Relaxed surfaces of Mo4V2Ti10N15 (I4/mmm)

Miller indices refer to the conventional cell with roughly a = 8.4 Å, c = 8.4 Å. A slab's termination, or an adsorbate's site, needn't be the most stable one. Unless it was free, the lattice is the bulk crystal's, which may come from another functional.

A (001) slab (12 Mo, 45 N, 30 Ti and 6 V atoms, net moment 4.4 μB), relaxed in r2SCAN with the first 47 atoms held:
93
Lattice="8.4416 0 0 0 8.4416 0 0 0 25.3244" pbc="T T F"
N 4.221 2.121 6.023
N 2.121 4.221 6.023
N 6.32 4.221 6.023
N 4.221 6.32 6.023
N 2.145 0 6.151
N 6.296 0 6.151
N 0 2.145 6.151
N 0 6.296 6.151
V 0 0 6.268
Ti 4.221 0 6.272
Ti 2.172 2.172 6.277
Ti 6.269 2.172 6.277
Ti 0 4.221 6.272
V 4.221 4.221 6.297
Ti 2.172 6.269 6.277
Ti 6.269 6.269 6.277
N 4.221 0 8.235
Mo 4.221 2.242 8.241
N 0 4.221 8.235
Mo 2.242 4.221 8.241
Mo 6.199 4.221 8.241
Mo 4.221 6.199 8.241
N 0 0 8.331
Ti 2.04 0 8.265
Ti 6.402 0 8.265
Ti 0 2.04 8.265
N 2.088 2.088 8.259
N 6.353 2.088 8.259
Ti 0 6.402 8.265
N 2.088 6.353 8.259
N 6.353 6.353 8.259
N 2.108 0 10.348
N 6.334 0 10.348
N 0 2.108 10.348
V 4.221 4.221 10.327
N 0 6.334 10.348
V 0 0 10.441
Ti 4.221 0 10.384
Ti 2.11 2.11 10.384
N 4.221 2.113 10.419
Ti 6.331 2.11 10.384
Ti 0 4.221 10.384
N 2.113 4.221 10.419
N 6.328 4.221 10.419
Ti 2.11 6.331 10.384
N 4.221 6.328 10.419
Ti 6.331 6.331 10.384
Mo 1.981 0 12.463
N 4.221 0 12.475
Mo 6.46 0 12.463
Mo 0 1.981 12.463
N 2.14 2.14 12.495
Ti 4.221 2.126 12.493
N 6.301 2.14 12.495
N 0 4.221 12.475
Ti 2.126 4.221 12.493
N 4.221 4.221 12.49
Ti 6.315 4.221 12.493
N 2.14 6.301 12.495
Ti 4.221 6.315 12.493
N 6.301 6.301 12.495
Mo 0 6.46 12.463
N 4.221 2.122 14.537
N 2.122 4.221 14.537
N 6.319 4.221 14.537
N 4.221 6.319 14.537
V 0 0 14.617
Ti 4.221 0 14.589
Ti 2.134 2.134 14.643
Ti 6.307 2.134 14.643
Ti 0 4.221 14.589
V 4.221 4.221 14.634
Ti 2.134 6.307 14.643
Ti 6.307 6.307 14.643
N 2.111 0 14.667
N 6.33 0 14.667
N 0 2.111 14.667
N 0 6.33 14.667
Mo 4.221 2.194 16.543
Mo 2.194 4.221 16.543
Mo 6.248 4.221 16.543
Mo 4.221 6.248 16.543
Ti 2.13 0 16.638
Ti 6.312 0 16.638
Ti 0 2.13 16.638
Ti 0 6.312 16.638
N 0 0 16.763
N 4.221 0 16.773
N 2.084 2.084 16.816
N 6.358 2.084 16.816
N 0 4.221 16.773
N 2.084 6.358 16.816
N 6.358 6.358 16.816

A (001) slab (12 Mo, 45 N, 30 Ti and 6 V atoms, net moment 4.4 μB), relaxed in r2SCAN with the first 46 atoms held:
93
Lattice="8.4416 0 0 0 8.4416 0 0 0 25.3244" pbc="T T F"
N 4.221 0 6.038
N 2.085 2.085 5.998
N 6.357 2.085 5.998
N 0 4.221 6.038
N 2.085 6.357 5.998
N 6.357 6.357 5.998
N 0 0 6.054
Ti 2.132 0 6.176
Ti 6.31 0 6.176
Ti 0 2.132 6.176
Ti 0 6.31 6.176
Mo 4.221 2.197 6.272
Mo 2.197 4.221 6.272
Mo 6.244 4.221 6.272
Mo 4.221 6.244 6.272
N 2.11 0 8.144
N 6.331 0 8.144
N 0 2.11 8.144
N 0 6.331 8.144
V 0 0 8.2
Ti 4.221 0 8.221
Ti 2.134 2.134 8.178
Ti 6.308 2.134 8.178
Ti 0 4.221 8.221
V 4.221 4.221 8.178
Ti 2.134 6.308 8.178
Ti 6.308 6.308 8.178
N 4.221 2.122 8.279
N 2.122 4.221 8.279
N 6.319 4.221 8.279
N 4.221 6.319 8.279
Mo 1.983 0 10.327
N 4.221 0 10.327
Mo 6.459 0 10.327
Mo 0 1.983 10.327
N 2.14 2.14 10.327
Ti 4.221 2.125 10.327
N 6.301 2.14 10.327
N 0 4.221 10.327
Ti 2.125 4.221 10.327
N 4.221 4.221 10.327
Ti 6.316 4.221 10.327
N 2.14 6.301 10.327
Ti 4.221 6.316 10.327
N 6.301 6.301 10.327
Mo 0 6.459 10.327
V 0 0 12.334
Ti 4.221 0 12.446
Ti 2.071 2.071 12.402
N 4.221 2.111 12.398
Ti 6.371 2.071 12.402
Ti 0 4.221 12.446
N 2.111 4.221 12.398
N 6.331 4.221 12.398
N 4.221 6.331 12.398
Ti 2.071 6.371 12.402
Ti 6.371 6.371 12.402
N 2.109 0 12.464
N 6.332 0 12.464
N 0 2.109 12.464
V 4.221 4.221 12.484
N 0 6.332 12.464
N 0 0 14.475
N 2.088 2.088 14.542
N 6.354 2.088 14.542
N 2.088 6.354 14.542
N 6.354 6.354 14.542
Ti 2.041 0 14.559
N 4.221 0 14.58
Ti 6.401 0 14.559
Ti 0 2.041 14.559
Mo 4.221 2.24 14.578
N 0 4.221 14.58
Mo 2.24 4.221 14.578
Mo 6.202 4.221 14.578
Mo 4.221 6.202 14.578
Ti 0 6.401 14.559
V 0 0 16.54
Ti 4.221 0 16.543
Ti 2.181 2.181 16.533
Ti 6.261 2.181 16.533
Ti 0 4.221 16.543
V 4.221 4.221 16.519
Ti 2.181 6.261 16.533
Ti 6.261 6.261 16.533
N 2.144 0 16.657
N 6.298 0 16.657
N 0 2.144 16.657
N 0 6.298 16.657
N 4.221 2.123 16.799
N 2.123 4.221 16.799
N 6.319 4.221 16.799
N 4.221 6.319 16.799

A (001) slab with H added as an adsorbate (1 H, 12 Mo, 45 N, 30 Ti and 6 V atoms, net moment 4.4 μB), relaxed in r2SCAN with the first 47 atoms held:
94
Lattice="8.4416 0 0 0 8.4416 0 0 0 25.3244" pbc="T T F"
N 4.221 2.121 6.023
N 2.121 4.221 6.023
N 6.32 4.221 6.023
N 4.221 6.32 6.023
N 2.145 0 6.151
N 6.296 0 6.151
N 0 2.145 6.151
N 0 6.296 6.151
V 0 0 6.268
Ti 4.221 0 6.272
Ti 2.172 2.172 6.277
Ti 6.269 2.172 6.277
Ti 0 4.221 6.272
V 4.221 4.221 6.297
Ti 2.172 6.269 6.277
Ti 6.269 6.269 6.277
N 4.221 0 8.235
Mo 4.221 2.242 8.241
N 0 4.221 8.235
Mo 2.242 4.221 8.241
Mo 6.199 4.221 8.241
Mo 4.221 6.199 8.241
N 0 0 8.331
Ti 2.04 0 8.265
Ti 6.402 0 8.265
Ti 0 2.04 8.265
N 2.088 2.088 8.259
N 6.353 2.088 8.259
Ti 0 6.402 8.265
N 2.088 6.353 8.259
N 6.353 6.353 8.259
N 2.108 0 10.348
N 6.334 0 10.348
N 0 2.108 10.348
V 4.221 4.221 10.327
N 0 6.334 10.348
V 0 0 10.441
Ti 4.221 0 10.384
Ti 2.11 2.11 10.384
N 4.221 2.113 10.419
Ti 6.331 2.11 10.384
Ti 0 4.221 10.384
N 2.113 4.221 10.419
N 6.328 4.221 10.419
Ti 2.11 6.331 10.384
N 4.221 6.328 10.419
Ti 6.331 6.331 10.384
Mo 1.983 0.001 12.464
N 4.221 0 12.475
Mo 6.459 -0.001 12.463
Mo 0.001 1.983 12.464
N 2.141 2.141 12.494
Ti 4.222 2.128 12.484
N 6.303 2.139 12.499
N 0 4.221 12.475
Ti 2.128 4.222 12.484
N 4.221 4.221 12.501
Ti 6.314 4.22 12.484
N 2.139 6.303 12.499
Ti 4.22 6.314 12.484
N 6.301 6.301 12.494
Mo -0.001 6.459 12.463
N 4.217 2.123 14.539
N 2.123 4.217 14.539
N 6.318 4.224 14.539
N 4.224 6.318 14.539
V 0 0 14.623
Ti 4.22 0 14.576
Ti 2.131 2.131 14.634
Ti 0 4.22 14.576
V 4.221 4.221 14.636
Ti 6.31 6.31 14.635
N 6.331 0.003 14.665
Ti 6.302 2.14 14.651
N 8.438 2.11 14.665
N 0.003 6.331 14.665
Ti 2.14 6.302 14.651
N 2.11 8.438 14.665
Ti 2.123 -0.001 16.634
Ti 6.317 0.001 16.634
Ti -0.001 2.123 16.634
Mo 4.224 2.184 16.558
Mo 2.184 4.224 16.558
Mo 6.257 4.218 16.558
Ti 0.001 6.317 16.634
Mo 4.218 6.257 16.558
N -0.001 -0.001 16.766
N 4.22 0 16.78
N 2.076 2.076 16.803
N 6.367 2.075 16.818
N 0 4.22 16.78
N 2.075 6.367 16.818
N 6.366 6.366 16.804
H 4.221 4.221 16.95

A (001) slab with N added as an adsorbate (12 Mo, 46 N, 30 Ti and 6 V atoms, net moment 4 μB), relaxed in r2SCAN with the first 47 atoms held:
94
Lattice="8.4416 0 0 0 8.4416 0 0 0 25.3244" pbc="T T F"
N 4.221 2.121 6.023
N 2.121 4.221 6.023
N 6.32 4.221 6.023
N 4.221 6.32 6.023
N 2.145 0 6.151
N 6.296 0 6.151
N 0 2.145 6.151
N 0 6.296 6.151
V 0 0 6.268
Ti 4.221 0 6.272
Ti 2.172 2.172 6.277
Ti 6.269 2.172 6.277
Ti 0 4.221 6.272
V 4.221 4.221 6.297
Ti 2.172 6.269 6.277
Ti 6.269 6.269 6.277
N 4.221 0 8.235
Mo 4.221 2.242 8.241
N 0 4.221 8.235
Mo 2.242 4.221 8.241
Mo 6.199 4.221 8.241
Mo 4.221 6.199 8.241
N 0 0 8.331
Ti 2.04 0 8.265
Ti 6.402 0 8.265
Ti 0 2.04 8.265
N 2.088 2.088 8.259
N 6.353 2.088 8.259
Ti 0 6.402 8.265
N 2.088 6.353 8.259
N 6.353 6.353 8.259
N 2.108 0 10.348
N 6.334 0 10.348
N 0 2.108 10.348
V 4.221 4.221 10.327
N 0 6.334 10.348
V 0 0 10.441
Ti 4.221 0 10.384
Ti 2.11 2.11 10.384
N 4.221 2.113 10.419
Ti 6.331 2.11 10.384
Ti 0 4.221 10.384
N 2.113 4.221 10.419
N 6.328 4.221 10.419
Ti 2.11 6.331 10.384
N 4.221 6.328 10.419
Ti 6.331 6.331 10.384
Mo 1.986 0 12.459
N 4.221 0 12.464
Mo 6.455 0 12.459
Mo 0 1.987 12.459
N 2.14 2.14 12.506
Ti 4.221 2.128 12.493
N 6.302 2.14 12.507
N 0 4.221 12.464
Ti 2.128 4.221 12.493
N 4.221 4.221 12.491
Ti 6.314 4.221 12.493
N 2.14 6.302 12.506
Ti 4.221 6.314 12.493
N 6.302 6.302 12.507
Mo 0 6.455 12.459
N 4.221 2.113 14.541
N 2.113 4.221 14.541
N 6.328 4.221 14.541
N 4.221 6.328 14.541
V 0 0 14.62
Ti 4.221 0 14.579
Ti 0 4.221 14.579
V 4.221 4.221 14.593
N 2.109 0 14.664
N 6.332 0 14.664
N 0 2.109 14.664
Ti 2.142 2.142 14.666
Ti 6.299 2.142 14.666
N 0 6.332 14.664
Ti 2.142 6.299 14.666
Ti 6.299 6.3 14.666
Ti 2.121 0 16.633
Ti 6.32 0 16.633
Ti 0 2.122 16.633
Mo 4.221 2.265 16.579
Mo 2.265 4.221 16.58
Mo 6.176 4.221 16.579
Mo 4.221 6.177 16.579
Ti 0 6.32 16.633
N 4.22 0 16.719
N 0 4.221 16.719
N 0 0 16.761
N 2.077 2.077 16.835
N 6.364 2.077 16.835
N 2.077 6.364 16.835
N 6.364 6.364 16.835
N 4.22 4.221 17.486
